Relaxed crystal structures

NaC2N3 (R32), relaxed in r2SCAN:
{"group": "R32", "cell": {"a": 8.528, "c": 10.807}, "sites": [["Na", "9d", 0.6367, 0, 0], ["C", "18f", 0.0293, 0.1699, 0.8404], ["N", "9e", 0.3731, 0, 0.5], ["N", "18f", 0.0286, 0.855, 0.1577]]}

NaC4N3 (P63/mmc), no spin, relaxed in r2SCAN:
{"group": "P6_3/mmc", "cell": {"a": 4.912, "c": 7.422}, "sites": [["Na", "2a", 0, 0, 0], ["N", "6h", 0.1741, 0.3482, 0.25], ["C", "6h", 0.4911, 0.9822, 0.25], ["C", "2d", "2/3", "1/3", 0.25]]}

NaLi(N3)2 (C2/m), relaxed in r2SCAN:
{"group": "I2/m", "cell": {"a": 5.932, "b": 3.447, "c": 10.106, "beta": 106.49}, "sites": [["Na", "2a", 0, 0, 0], ["Li", "2c", 0.5, 0.5, 0], ["N", "4i", 0.4823, 0, 0.7547], ["N", "4i", 0.5923, 0, 0.8713], ["N", "4i", 0.3724, 0, 0.6384]]}

NaLi(N3)2 (C2/m), no spin, relaxed in r2SCAN:
{"group": "C2/m", "cell": {"a": 5.782, "b": 3.483, "c": 10.073, "beta": 104.87}, "sites": [["Na", "2a", 0, 0, 0], ["Li", "2c", 0, 0, 0.5], ["N", "4i", 0.3991, 0, 0.1477], ["N", "4i", 0.512, 0, 0.2622], ["N", "4i", 0.6235, 0, 0.3773]]}

NaLi(N3)2 (P-1), relaxed in r2SCAN:
{"group": "P-1", "cell": {"a": 3.375, "b": 6.989, "c": 5.006, "alpha": 89.45, "beta": 102.79, "gamma": 59.85}, "sites": [["Na", "1a", 0, 0, 0], ["Li", "1c", 0, 0.5, 0], ["N", "2i", 0.9715, 0.2707, 0.4903], ["N", "2i", 0.1943, 0.2202, 0.7217], ["N", "2i", 0.7508, 0.3213, 0.258]]}

NaRe2ON3 (Pm), relaxed in r2SCAN:
{"group": "Pm", "cell": {"a": 4.826, "b": 2.814, "c": 6.377, "beta": 76.4}, "sites": [["Na", "1a", 0, 0, 0], ["Re", "1a", 0.8112, 0, 0.5117], ["Re", "1b", 0.3116, 0.5, 0.4998], ["O", "1a", 0.546, 0, 0.3005], ["N", "1a", 0.4104, 0, 0.6995], ["N", "1b", 1.0352, 0.5, 0.3088], ["N", "1b", 0.9228, 0.5, 0.7103]]}

NaReN2 (P63/mmc), no spin, relaxed in r2SCAN:
{"group": "P6_3/mmc", "cell": {"a": 2.847, "c": 11.888}, "sites": [["Na", "2a", 0, 0, 0], ["Re", "2d", "2/3", "1/3", 0.25], ["N", "4f", "1/3", "2/3", 0.1454]]}

NaRe3O2N4 (C2/c), no spin, relaxed in r2SCAN:
{"group": "C2/c", "cell": {"a": 8.364, "b": 4.835, "c": 13.834, "beta": 114.56}, "sites": [["Na", "4a", 0, 0, 0], ["Re", "4e", 0, 0.1767, 0.25], ["Re", "8f", 0.1643, 0.6831, 0.2502], ["O", "8f", 0.0969, 0.3457, 0.1482], ["N", "8f", 0.2677, 0.8476, 0.1553], ["N", "8f", 0.9325, 0.8481, 0.1512]]}

NaRe3O2N4 (C2/c), relaxed in r2SCAN:
{"group": "C2/c", "cell": {"a": 8.364, "b": 4.835, "c": 13.836, "beta": 114.56}, "sites": [["Na", "4a", 0, 0, 0], ["Re", "4e", 0, 0.1773, 0.25], ["Re", "8f", 0.1643, 0.6837, 0.2503], ["O", "8f", 0.0969, 0.3463, 0.1482], ["N", "8f", 0.2677, 0.8482, 0.1553], ["N", "8f", 0.9325, 0.8487, 0.1512]]}
